Relaxed surfaces of Sc3N2Hg2 (R-3m)

Miller indices refer to the conventional cell with roughly a = 3.2 Å, c = 36.5 Å. A slab's termination, or an adsorbate's site, needn't be the most stable one. Unless it was free, the lattice is the bulk crystal's, which may come from another functional.

A (01-18) slab (10 Hg, 10 N and 15 Sc atoms), relaxed in r2SCAN+rVV10:
35
Lattice="3.2292 0 0 0 14.2451 0 0 0 25.01" pbc="T T F"
Sc 0 8.525 7.514
Hg 1.615 11.089 7.458
Hg 1.615 14.104 7.577
N 1.615 7.143 7.755
N 1.615 3.945 7.946
Sc 0 5.503 7.933
Sc 0 2.518 8.026
Sc 1.615 7.173 9.945
Hg 0 12.687 9.9
N 0 5.674 10.091
N 0 2.411 10.198
Sc 1.615 4.037 10.198
Hg 0 9.681 10.183
Sc 1.615 0.955 10.369
Sc 0 5.639 12.301
Hg 1.615 11.189 12.298
Sc 0 2.533 12.505
N 1.615 4.162 12.458
N 1.615 0.904 12.552
Hg 1.615 8.122 12.712
Sc 0 13.672 12.709
Sc 1.615 4.111 14.641
Sc 1.615 1.029 14.812
N 0 2.654 14.812
Hg 0 9.63 14.827
N 0 13.637 14.919
Hg 0 6.624 15.11
Sc 1.615 12.138 15.065
Sc 0 2.547 16.984
N 1.615 1.121 17.064
Sc 0 13.808 17.077
N 1.615 12.168 17.255
Hg 1.615 5.207 17.433
Sc 0 10.786 17.496
Hg 1.615 8.221 17.552

A (0001) slab (2 Hg, 2 N and 3 Sc atoms), relaxed in r2SCAN+rVV10:
7
Lattice="3.2292 0 0 -1.6146 2.7966 0 0 0 24.5467" pbc="T T F"
Hg 0 0 7.444
Sc 1.615 0.932 9.815
N 0 1.864 10.936
Sc 0 0 12.273
N 1.615 0.932 13.611
Sc 0 1.864 14.732
Hg 0 0 17.103

A (01-15) slab (8 Hg, 8 N and 12 Sc atoms), relaxed in r2SCAN+rVV10 with the first 10 atoms held:
28
Lattice="3.2292 0 0 1.6146 13.0013 0 0 0 24.495" pbc="T T F"
N 3.229 12.572 10.549
Sc 1.615 10.996 10.942
N 3.229 9.42 11.336
Hg 3.229 5.491 11.824
Sc 1.615 8.012 11.793
Hg 3.229 2.498 12.671
Sc 3.229 12.978 12.702
N 1.615 11.57 13.16
Sc 3.229 9.994 13.553
N 1.615 8.418 13.946
Hg 3.229 4.395 7.394
Sc 1.615 1.892 7.532
N 3.229 0.59 7.987
Sc 3.229 11.994 8.465
N 1.615 10.47 8.781
Hg 1.615 6.517 9.083
Sc 3.229 9.082 9.155
Sc 3.229 1.013 10.129
Hg 1.615 3.535 10.074
Hg 1.615 4.454 14.421
Sc 3.229 6.976 14.366
Sc 1.615 11.907 15.34
Hg 1.615 1.472 15.412
N 3.229 10.52 15.714
Sc 1.615 8.996 16.03
N 3.229 7.399 16.508
Sc 1.615 6.097 16.964
Hg 3.229 3.593 17.101

A (0 1 -1 11) slab (10 Hg, 10 N and 15 Sc atoms), relaxed in r2SCAN+rVV10:
35
Lattice="3.2292 0 0 1.6146 15.8888 0 0 0 25.3981" pbc="T T F"
Hg 1.615 8.357 7.497
Sc 3.229 10.856 8.298
N 1.615 12.257 8.433
Sc 1.615 0.949 8.723
Sc 3.229 13.798 8.68
N 1.615 15.435 8.764
Hg 3.229 3.489 8.891
Hg 3.229 6.42 9.4
Sc 1.615 8.904 10.353
N 3.229 10.373 10.413
Sc 1.615 11.982 10.679
N 3.229 13.616 10.835
Sc 1.615 15.12 10.93
Hg 1.615 1.663 11.528
Hg 1.615 4.648 11.561
Sc 3.229 7.017 12.389
N 1.615 8.501 12.482
Sc 3.229 10.12 12.699
N 1.615 11.739 12.916
Sc 3.229 13.223 13.009
Hg 1.615 15.592 13.837
Hg 3.229 2.688 13.87
Sc 1.615 5.12 14.468
N 3.229 6.625 14.563
Sc 1.615 8.258 14.719
N 3.229 9.867 14.985
Sc 1.615 11.337 15.045
Hg 3.229 13.82 15.998
Hg 1.615 0.862 16.507
N 1.615 4.805 16.634
Sc 3.229 3.402 16.675
Sc 3.229 6.442 16.718
N 1.615 7.983 16.965
Sc 3.229 9.384 17.1
Hg 1.615 11.883 17.901

A (02-27) slab (16 Hg, 16 N and 24 Sc atoms), relaxed in r2SCAN+rVV10 with the first 24 atoms held:
56
Lattice="3.2292 0 0 1.6146 25.136 0 0 0 26.9573" pbc="T T F"
Sc 1.615 22.232 11.307
Hg 3.229 4.643 11.405
Sc 3.229 12.181 11.501
N 3.229 20.705 11.862
N 1.615 10.828 12.102
Sc 1.615 19.352 12.463
Hg 3.229 1.754 12.559
Sc 3.229 9.301 12.657
Hg 3.229 16.848 12.756
Sc 3.229 24.386 12.851
N 1.615 7.774 13.212
N 1.615 23.033 13.453
Sc 3.229 6.421 13.814
Hg 3.229 13.959 13.91
Sc 3.229 21.506 14.008
Hg 1.615 3.917 14.106
Sc 1.615 11.455 14.202
N 1.615 19.979 14.563
N 3.229 10.102 14.803
Sc 3.229 18.626 15.164
Hg 1.615 1.028 15.26
Sc 1.615 8.575 15.358
Hg 1.615 16.122 15.456
Sc 1.615 23.66 15.552
Sc 1.615 0.552 7.573
N 1.615 24.481 8.069
Hg 3.229 15.272 8.48
Sc 3.229 22.942 8.748
Sc 1.615 12.79 8.839
N 1.615 21.47 9.217
N 3.229 11.539 9.426
Sc 3.229 20.131 9.733
Hg 1.615 2.534 9.82
Hg 1.615 17.572 9.924
Sc 1.615 10.004 10.083
Sc 3.229 0.018 10.197
N 3.229 8.529 10.565
N 3.229 23.757 10.747
Sc 1.615 7.191 11.094
Hg 1.615 14.695 11.22
N 3.229 7.058 15.921
N 3.229 22.275 16.06
Sc 1.615 5.673 16.482
Sc 1.615 20.836 16.578
Hg 1.615 13.24 16.742
Hg 3.229 3.211 16.763
Sc 3.229 10.676 16.933
N 3.229 19.28 17.235
N 1.615 9.337 17.452
Sc 1.615 18.04 17.833
Sc 3.229 7.86 17.927
Hg 3.229 0.406 18.141
Hg 3.229 15.553 18.188
N 1.615 6.319 18.58
Sc 3.229 5.087 19.141
Hg 1.615 2.634 19.704

A (1 0 -1 37) slab (22 Hg, 22 N and 33 Sc atoms), relaxed in r2SCAN+rVV10 with the first 45 atoms held:
77
Lattice="3.2292 0 0 -1.6146 36.5641 0 0 0 30.1015" pbc="T T F"
N 1.615 10.254 11.974
Sc 1.615 22.071 12.091
Sc 0 15.092 12.266
Hg 1.615 29.883 12.357
N 1.615 19.93 12.558
N 0 12.892 12.902
Sc 0 24.709 13.02
Hg 0 2.939 13.103
Sc 1.615 17.73 13.194
Hg 0 32.521 13.286
Sc 0 10.751 13.369
N 0 22.568 13.487
N 1.615 15.53 13.83
Sc 1.615 27.347 13.948
Hg 1.615 5.577 14.031
Sc 0 20.368 14.122
Hg 1.615 35.159 14.214
Sc 1.615 13.389 14.297
N 1.615 25.206 14.415
N 0 18.168 14.758
Sc 0 29.985 14.876
Hg 0 8.215 14.959
Hg 1.615 1.233 15.142
Sc 1.615 23.006 15.051
Sc 0 16.027 15.225
N 0 27.844 15.343
N 1.615 20.806 15.687
Sc 1.615 32.623 15.805
Hg 1.615 10.853 15.887
Sc 0 25.644 15.979
Hg 0 3.871 16.071
Sc 1.615 18.665 16.153
N 1.615 30.482 16.271
N 0 23.444 16.615
Sc 0 35.261 16.733
Hg 0 13.491 16.816
Sc 1.615 28.282 16.907
Hg 1.615 6.509 16.999
Sc 0 21.303 17.082
N 0 33.12 17.2
N 1.615 26.082 17.543
Hg 1.615 16.129 17.744
Sc 0 30.92 17.836
Sc 1.615 23.941 18.01
N 1.615 35.758 18.128
Sc 0 8.877 7.787
Hg 0 16.738 7.807
Sc 1.615 11.497 8.372
Hg 1.615 19.379 8.65
N 1.615 9.32 8.98
Sc 0 14.144 9.312
Hg 0 21.971 9.551
N 0 11.991 9.791
Sc 1.615 16.783 10.257
Sc 0 9.916 10.537
Hg 1.615 24.604 10.472
N 1.615 14.637 10.685
Sc 0 19.422 11.189
Sc 1.615 12.468 11.352
Hg 0 27.244 11.4
N 0 17.292 11.615
N 0 28.72 18.486
Hg 0 18.769 18.702
Sc 1.615 33.544 18.749
Sc 0 26.59 18.912
N 1.615 31.375 19.416
Hg 1.615 21.408 19.63
Sc 0 36.096 19.564
Sc 1.615 29.23 19.844
N 0 34.022 20.311
Hg 0 24.041 20.55
Sc 0 31.868 20.789
N 0 0.129 21.121
Hg 1.615 26.634 21.451
Sc 1.615 34.515 21.729
Sc 1.615 0.571 22.315
Hg 0 29.275 22.295

A (01-12) slab (8 Hg, 8 N and 12 Sc atoms), relaxed in r2SCAN+rVV10 with the first 10 atoms held:
28
Lattice="3.2292 0 0 0 12.2795 0 0 0 26.6903" pbc="T T F"
Sc 1.615 11.006 11.68
Hg 1.615 3.494 12.413
N 0 9.549 12.4
Sc 0 1.037 12.978
Sc 1.615 8.27 13.146
Hg 0 5.814 13.712
N 1.615 12.037 13.725
Sc 0 10.581 14.444
Hg 0 3.069 15.177
N 1.615 9.125 15.164
Sc 0 1.739 7.579
N 1.615 0.599 8.209
Sc 0 11.428 9.058
Hg 0 3.955 9.585
N 1.615 10.02 9.686
Sc 1.615 1.507 10.252
Sc 0 8.746 10.349
Hg 1.615 6.249 10.763
N 0 0.182 10.953
Sc 1.615 0.562 15.842
Sc 0 7.809 15.879
Hg 1.615 5.397 16.444
N 0 11.532 16.435
Sc 1.615 10.137 17.081
N 0 8.676 17.894
Hg 1.615 2.745 18.104
Sc 1.615 7.516 18.592
Hg 0 5.138 19.414

A (1 0 -1 13) slab (12 Hg, 12 N and 18 Sc atoms), relaxed in r2SCAN+rVV10:
42
Lattice="3.2292 0 0 -1.6146 17.1512 0 0 0 31.6109" pbc="T T F"
Hg 0 3.53 7.523
Sc 0 0.545 7.964
N 1.615 0.362 9.242
Hg 1.615 5.516 9.469
Sc 1.615 2.555 9.755
Sc 0 0.191 10.896
N 0 2.324 11.241
Hg 0 7.444 11.434
Sc 0 4.456 11.76
N 0 17.001 12.388
Sc 1.615 2.043 12.827
N 1.615 4.283 13.223
Hg 1.615 9.361 13.382
Sc 1.615 6.392 13.758
Sc 1.615 16.662 13.756
Hg 1.615 13.612 14.151
N 0 1.672 14.422
Sc 0 3.971 14.812
N 0 6.243 15.212
Hg 0 11.294 15.371
Sc 1.615 1.518 15.826
Sc 0 8.362 15.785
Hg 0 15.737 16.24
N 1.615 3.637 16.399
Sc 1.615 5.908 16.799
N 1.615 8.208 17.189
Hg 1.615 13.419 17.46
Sc 0 3.488 17.853
Sc 1.615 10.368 17.855
Hg 0 0.519 18.229
N 0 5.597 18.388
Sc 0 7.837 18.784
N 0 10.03 19.223
Sc 1.615 5.424 19.851
Hg 1.615 2.435 20.177
N 1.615 7.556 20.37
Sc 1.615 9.689 20.714
Sc 0 7.324 21.856
Hg 0 4.363 22.142
N 0 9.517 22.369
Sc 1.615 9.335 23.647
Hg 1.615 6.349 24.088

A (1 0 -1 10) slab (10 Hg, 10 N and 15 Sc atoms), relaxed in r2SCAN+rVV10:
35
Lattice="3.2292 0 0 0 15.3038 0 0 0 29.7513" pbc="T T F"
Sc 0 6.324 7.543
Hg 0 9.33 7.631
N 1.615 5.924 8.773
Sc 1.615 7.988 9.663
Hg 1.615 10.958 9.872
Sc 0 5.461 10.37
N 0 7.502 11.083
N 1.615 4.853 11.778
Sc 0 9.522 11.96
Hg 0 12.503 12.118
Sc 1.615 6.947 12.594
Hg 0 1.114 13.148
Sc 0 4.275 13.061
N 1.615 9.101 13.373
N 0 6.295 14.09
Sc 1.615 11.09 14.302
Hg 1.615 14.064 14.395
Sc 0 8.49 14.876
Hg 1.615 2.916 15.357
Sc 1.615 5.89 15.45
N 0 10.685 15.661
N 1.615 7.879 16.378
Hg 0 0.562 16.604
Sc 0 12.705 16.69
Sc 1.615 10.033 17.157
Hg 0 4.477 17.633
Sc 0 7.458 17.791
N 1.615 12.127 17.973
N 0 9.478 18.668
Sc 0 11.519 19.381
Hg 1.615 6.022 19.879
Sc 1.615 8.992 20.089
N 1.615 11.056 20.978
Hg 0 7.65 22.12
Sc 0 10.656 22.208

A (1 0 -1 10) slab (16 Hg, 16 N and 24 Sc atoms), relaxed in r2SCAN+rVV10:
56
Lattice="3.2292 0 0 0 15.3038 0 0 0 36.405" pbc="T T F"
Sc 0 5.977 7.641
Hg 0 8.99 7.577
N 1.615 5.642 8.883
Sc 1.615 7.748 9.672
Hg 1.615 10.718 9.74
Sc 0 5.259 10.512
N 0 7.333 11.116
N 1.615 4.749 11.941
Sc 0 9.386 11.892
Hg 0 12.364 11.911
Sc 1.615 6.859 12.661
Hg 0 1.129 13.206
Sc 0 4.236 13.269
N 1.615 9.027 13.328
Sc 1.615 11.049 14.131
Hg 1.615 14.014 14.082
N 0 6.289 14.194
Sc 0 8.511 14.866
Hg 1.615 2.916 15.484
Sc 1.615 5.935 15.587
N 0 10.708 15.551
Hg 0 0.458 16.442
N 1.615 7.996 16.405
Sc 0 12.753 16.353
Sc 1.615 10.201 17.087
Hg 0 4.62 17.77
Sc 0 7.649 17.824
N 1.615 12.4 17.769
Hg 1.615 2.167 18.635
N 0 9.691 18.636
Sc 1.615 14.441 18.581
Sc 0 11.89 19.318
Hg 1.615 6.329 19.963
N 0 14.095 20
Sc 1.615 9.338 20.052
Sc 0 0.852 20.818
Hg 0 3.87 20.921
N 1.615 11.382 20.854
Sc 1.615 13.58 21.539
N 1.615 0.497 22.211
Hg 0 8.077 22.323
Sc 0 11.041 22.274
Sc 1.615 2.55 23.136
N 0 13.063 23.077
Hg 1.615 5.658 23.199
Sc 0 15.231 23.744
N 0 2.038 24.464
Hg 1.615 9.726 24.494
Sc 1.615 12.704 24.513
N 1.615 14.757 25.289
Sc 1.615 1.528 25.893
Hg 0 11.373 26.665
Sc 0 14.343 26.733
N 0 1.144 27.522
Sc 1.615 0.809 28.764
Hg 1.615 13.1 28.828

A (02-27) slab (16 Hg, 16 N and 24 Sc atoms), relaxed in r2SCAN+rVV10:
56
Lattice="3.2292 0 0 -1.6146 24.7176 0 0 0 29.1099" pbc="T T F"
Sc 1.615 16.237 8.481
Hg 1.615 8.491 8.865
N 0 15.102 9.115
Sc 1.615 3.796 9.884
Sc 1.615 13.666 9.928
Hg 0 20.936 10.232
Hg 1.615 18.364 10.376
N 0 2.644 10.513
N 0 12.24 10.487
Sc 1.615 10.926 11.018
Sc 0 15.966 11.193
Sc 1.615 1.166 11.299
Hg 0 8.367 11.557
Hg 1.615 5.873 11.823
N 1.615 14.617 11.88
N 1.615 24.466 11.856
Sc 0 23.12 12.349
Sc 0 13.143 12.539
Sc 0 3.462 12.6
Hg 1.615 20.522 12.957
N 1.615 11.606 13.121
N 1.615 2.094 13.255
Hg 0 17.939 13.336
Sc 0 10.305 13.774
Sc 0 0.593 13.909
Sc 1.615 15.4 13.962
Hg 1.615 7.812 14.315
N 0 23.779 14.494
N 0 14.089 14.616
Hg 0 5.337 14.795
Sc 1.615 22.468 15.148
Sc 1.615 12.557 15.201
Sc 1.615 2.845 15.336
Hg 0 19.929 15.774
N 0 11.056 15.855
N 0 1.544 15.989
Hg 1.615 17.346 16.153
Sc 1.615 9.687 16.51
Sc 1.615 0.006 16.571
Sc 0 14.748 16.761
N 1.615 23.25 17.229
Hg 0 7.277 17.287
N 1.615 13.402 17.254
Hg 1.615 4.783 17.553
Sc 0 11.984 17.811
Sc 0 21.901 17.917
Sc 0 2.224 18.092
N 1.615 0.91 18.623
N 1.615 10.506 18.597
Hg 1.615 19.504 18.734
Hg 0 16.932 18.878
Sc 0 9.354 19.226
Sc 1.615 24.202 19.182
N 0 22.766 19.995
Hg 0 4.659 20.245
Sc 1.615 21.63 20.629

A (02-21) slab (16 Hg, 16 N and 24 Sc atoms), relaxed in r2SCAN+rVV10 with the first 26 atoms held:
56
Lattice="3.2292 0 0 -1.6146 24.2921 0 0 0 28.2163" pbc="T T F"
Sc 1.615 14.429 11.642
Hg 1.615 19.258 11.827
Sc 1.615 24.077 12.012
Hg 0 4.605 12.197
Sc 0 9.434 12.383
N 0 13.243 12.529
N 0 22.712 12.893
Sc 1.615 2.229 13.039
Hg 1.615 7.058 13.224
Sc 1.615 11.878 13.41
Hg 1.615 16.698 13.595
Sc 1.615 21.527 13.78
N 0 1.043 13.926
N 0 10.513 14.29
Sc 0 14.321 14.436
Hg 0 19.15 14.622
Sc 0 23.97 14.807
Hg 1.615 4.498 14.992
Sc 1.615 9.327 15.177
N 1.615 13.135 15.324
N 1.615 22.605 15.687
Sc 0 2.122 15.833
Hg 0 6.951 16.019
Sc 0 11.77 16.204
Hg 0 16.59 16.389
Sc 0 21.419 16.575
Sc 1.615 2.212 7.547
N 0 1.181 8.335
Sc 0 14.352 8.981
Hg 1.615 4.664 9.186
Sc 0 24.166 9.364
N 1.615 13.297 9.739
N 1.615 22.84 10.16
Sc 0 2.365 10.255
Hg 0 7.072 10.305
Hg 0 16.814 10.746
Sc 0 11.941 10.766
Sc 0 21.661 10.965
N 1.615 1.136 11.121
N 1.615 10.673 11.587
N 1.615 0.877 16.633
N 1.615 10.407 17.094
Sc 1.615 14.189 17.324
Hg 1.615 19.076 17.378
Sc 1.615 23.894 17.457
Hg 0 4.476 17.909
Sc 0 9.175 17.96
N 0 12.964 18.059
N 0 22.524 18.457
Sc 1.615 11.659 18.862
Hg 1.615 6.872 19.028
Hg 1.615 16.633 19.325
Sc 1.615 21.464 19.291
N 0 10.343 19.884
Hg 0 19.172 20.345
Sc 1.615 9.312 20.668

A (2 0 -2 17) slab (28 Hg, 28 N and 42 Sc atoms), relaxed in r2SCAN+rVV10:
98
Lattice="3.2292 0 0 -1.6146 28.9891 0 0 0 35.9561" pbc="T T F"
Sc 0 23.105 7.981
Sc 1.615 8.72 8.299
Hg 0 26.098 8.254
Hg 1.615 11.711 8.543
N 1.615 22.626 9.179
N 0 8.252 9.501
Sc 1.615 24.63 10.202
Sc 0 10.266 10.507
Hg 1.615 27.587 10.617
Sc 0 22.057 10.747
Hg 0 13.2 10.866
Sc 1.615 7.699 11.074
N 0 24.046 11.588
N 1.615 9.7 11.899
N 1.615 21.363 12.107
N 0 7.021 12.438
Sc 0 26.013 12.592
Hg 1.615 0.059 12.931
Sc 1.615 11.668 12.891
Hg 0 17.413 13.051
Sc 1.615 23.394 13.062
Hg 1.615 14.679 13.191
Hg 1.615 3.142 13.286
Sc 0 9.053 13.379
Sc 0 20.704 13.365
Sc 1.615 6.357 13.695
N 1.615 25.482 13.973
N 0 11.163 14.274
N 0 22.632 14.518
N 1.615 8.311 14.838
Sc 1.615 27.419 14.986
Sc 0 13.117 15.281
Hg 0 1.421 15.421
Hg 1.615 19.075 15.392
Sc 0 24.788 15.432
Sc 1.615 10.471 15.735
Hg 0 4.758 15.755
Hg 0 16.168 15.803
Sc 1.615 22.12 15.858
Sc 0 7.795 16.18
N 0 26.906 16.365
N 1.615 12.611 16.653
N 1.615 24.088 16.899
N 0 9.783 17.202
Sc 0 28.846 17.393
Hg 1.615 2.933 17.714
Sc 1.615 14.542 17.695
Sc 1.615 26.22 17.827
Hg 0 20.488 17.87
Sc 0 11.913 18.129
Hg 1.615 17.645 18.086
Hg 1.615 6.211 18.242
Sc 0 23.591 18.262
Sc 1.615 9.287 18.563
N 1.615 28.35 18.754
N 0 14.045 19.057
N 0 25.522 19.303
N 1.615 11.227 19.591
Sc 0 1.349 19.776
Sc 0 16.013 20.098
Hg 0 4.386 20.201
Hg 1.615 21.965 20.153
Sc 0 27.662 20.221
Hg 0 7.723 20.535
Sc 1.615 13.345 20.524
Hg 0 19.058 20.564
Sc 1.615 25.016 20.675
Sc 0 10.714 20.97
N 1.615 0.833 21.118
N 1.615 15.501 21.438
N 1.615 26.97 21.682
N 0 12.651 21.983
Sc 1.615 2.787 22.261
Sc 0 0.091 22.577
Sc 1.615 17.429 22.591
Hg 1.615 6.002 22.67
Hg 0 23.454 22.765
Sc 0 14.739 22.894
Hg 1.615 20.72 22.905
Hg 1.615 9.085 23.025
Sc 0 26.465 23.065
Sc 1.615 12.12 23.364
N 0 2.122 23.518
N 0 16.77 23.849
N 0 28.433 24.057
N 1.615 14.087 24.368
Sc 1.615 1.445 24.882
Hg 1.615 24.933 25.09
Sc 1.615 16.076 25.209
Hg 0 10.547 25.339
Sc 1.615 27.867 25.449
Sc 0 13.503 25.754
N 0 0.891 26.455
N 0 15.507 26.777
Hg 0 26.422 27.413
Sc 1.615 0.424 27.658
Hg 1.615 12.035 27.702
Sc 1.615 15.028 27.975
